Relaxed structures from a DFT study of PCH3 adsorbed on Al-terminated θ-CuAl2(001)

They can include metastable forms and reference structures, such as a clean host or a free molecule. Learned potentials proposed many of the starting structures, and made any amorphous part.

A slab (Al64CCu24H3P), relaxed in rev-vdW-DF2 with the first 48 atoms held:
93
Lattice="12.0884 0 0 0 12.0884 0 0 0 25" pbc="T T F"
Al 3.979 0.957 6
Al 10.023 0.957 6
Al 0.957 2.065 6
Al 7.001 2.065 6
Al 5.088 3.979 6
Al 11.132 3.979 6
Al 2.065 5.088 6
Al 8.11 5.088 6
Al 3.979 7.001 6
Al 10.023 7.001 6
Al 0.957 8.11 6
Al 7.001 8.11 6
Al 5.088 10.023 6
Al 11.132 10.023 6
Al 2.065 11.132 6
Al 8.11 11.132 6
Cu 0 0 7.218
Cu 6.044 0 7.218
Cu 3.022 3.022 7.218
Cu 9.066 3.022 7.218
Cu 0 6.044 7.218
Cu 6.044 6.044 7.218
Cu 3.022 9.066 7.218
Cu 9.066 9.066 7.218
Al 2.065 0.957 8.435
Al 8.11 0.957 8.435
Al 5.088 2.065 8.435
Al 11.132 2.065 8.435
Al 0.957 3.979 8.435
Al 7.001 3.979 8.435
Al 3.979 5.088 8.435
Al 10.023 5.088 8.435
Al 2.065 7.001 8.435
Al 8.11 7.001 8.435
Al 5.088 8.11 8.435
Al 11.132 8.11 8.435
Al 0.957 10.023 8.435
Al 7.001 10.023 8.435
Al 3.979 11.132 8.435
Al 10.023 11.132 8.435
Cu 0 0 9.653
Cu 6.044 0 9.653
Cu 3.022 3.022 9.653
Cu 9.066 3.022 9.653
Cu 0 6.044 9.653
Cu 6.044 6.044 9.653
Cu 3.022 9.066 9.653
Cu 9.066 9.066 9.653
Al 3.966 0.933 10.825
Al 10.016 0.936 10.805
Al 0.932 2.077 10.803
Al 7.003 2.064 10.847
Al 5.107 3.96 10.808
Al 11.137 3.968 10.818
Al 2.077 5.09 10.831
Al 8.133 5.1 10.825
Al 3.977 6.989 10.831
Al 10.031 7.003 10.784
Al 6.99 8.134 10.804
Al 5.099 10.017 10.817
Al 2.062 11.123 10.786
Al 8.131 11.139 10.805
Al 0.928 8.139 10.869
Al 11.138 10.017 10.933
Cu 6.069 0.009 12.139
Cu 3.013 3.003 12.12
Cu 9.058 2.998 12.139
Cu 0.023 6.039 12.139
Cu 6.064 6.053 12.12
Cu 3.027 9.044 12.139
Cu 9.072 9.077 12.094
Cu 12.079 12.082 12.094
Al 8.274 0.793 13.073
Al 2.076 0.934 13.093
Al 11.118 2.029 13.142
Al 5.113 2.104 13.106
Al 0.895 3.89 13.096
Al 6.963 3.954 13.106
Al 4.005 5.062 13.127
Al 9.995 5.089 13.105
Al 2.16 6.907 13.088
Al 8.135 6.991 13.094
Al 5.176 8.171 13.096
Al 7.037 10.036 13.142
Al 3.98 11.161 13.104
Al 10.894 7.835 13.259
Al 1.242 10.271 13.269
Al 10.128 11.027 13.39
P 11.592 9.568 14.727
C 11.876 9.271 16.542
H 0.557 8.499 16.677
H 10.94 8.937 17.009
H 0.119 10.203 17.018

A slab (Al64CCu24H3P), relaxed in rev-vdW-DF2 with the first 48 atoms held:
93
Lattice="12.0884 0 0 0 12.0884 0 0 0 25" pbc="T T F"
Al 3.979 0.957 6
Al 10.023 0.957 6
Al 0.957 2.065 6
Al 7.001 2.065 6
Al 5.088 3.979 6
Al 11.132 3.979 6
Al 2.065 5.088 6
Al 8.11 5.088 6
Al 3.979 7.001 6
Al 10.023 7.001 6
Al 0.957 8.11 6
Al 7.001 8.11 6
Al 5.088 10.023 6
Al 11.132 10.023 6
Al 2.065 11.132 6
Al 8.11 11.132 6
Cu 0 0 7.218
Cu 6.044 0 7.218
Cu 3.022 3.022 7.218
Cu 9.066 3.022 7.218
Cu 0 6.044 7.218
Cu 6.044 6.044 7.218
Cu 3.022 9.066 7.218
Cu 9.066 9.066 7.218
Al 2.065 0.957 8.435
Al 8.11 0.957 8.435
Al 5.088 2.065 8.435
Al 11.132 2.065 8.435
Al 0.957 3.979 8.435
Al 7.001 3.979 8.435
Al 3.979 5.088 8.435
Al 10.023 5.088 8.435
Al 2.065 7.001 8.435
Al 8.11 7.001 8.435
Al 5.088 8.11 8.435
Al 11.132 8.11 8.435
Al 0.957 10.023 8.435
Al 7.001 10.023 8.435
Al 3.979 11.132 8.435
Al 10.023 11.132 8.435
Cu 0 0 9.653
Cu 6.044 0 9.653
Cu 3.022 3.022 9.653
Cu 9.066 3.022 9.653
Cu 0 6.044 9.653
Cu 6.044 6.044 9.653
Cu 3.022 9.066 9.653
Cu 9.066 9.066 9.653
Al 9.998 0.953 10.839
Al 0.955 2.069 10.797
Al 6.998 2.09 10.837
Al 5.091 3.975 10.798
Al 11.136 3.953 10.837
Al 8.135 5.091 10.834
Al 3.959 6.972 10.807
Al 10.02 6.998 10.797
Al 0.928 8.129 10.807
Al 5.116 10.004 10.808
Al 8.113 11.133 10.797
Al 2.084 11.161 10.808
Al 4.001 0.981 10.862
Al 2.041 5.062 10.863
Al 7.025 8.086 10.863
Al 11.106 10.046 10.862
Cu 9.067 3.021 11.953
Cu 3.022 9.067 12.115
Cu 6.074 0.046 12.165
Cu 12.042 0.031 12.165
Cu 3.022 3.022 12.17
Cu 6.089 6.013 12.164
Cu 12.056 5.998 12.165
Cu 9.066 9.063 12.17
Al 2.087 0.906 13.111
Al 5.232 2.267 13.075
Al 0.812 3.778 13.075
Al 3.953 5.143 13.109
Al 8.312 6.851 13.074
Al 2.074 6.981 13.103
Al 5.11 8.12 13.102
Al 11.185 8.134 13.109
Al 0.936 10.013 13.103
Al 6.949 10 13.111
Al 3.966 11.155 13.102
Al 9.822 11.272 13.076
Al 8.065 1.164 13.371
Al 10.922 2.019 13.374
Al 7.218 4.02 13.371
Al 10.066 4.868 13.376
P 9.076 2.993 14.827
C 9.093 2.95 16.704
H 9.194 1.91 17.046
H 8.155 3.371 17.094
H 9.941 3.54 17.08
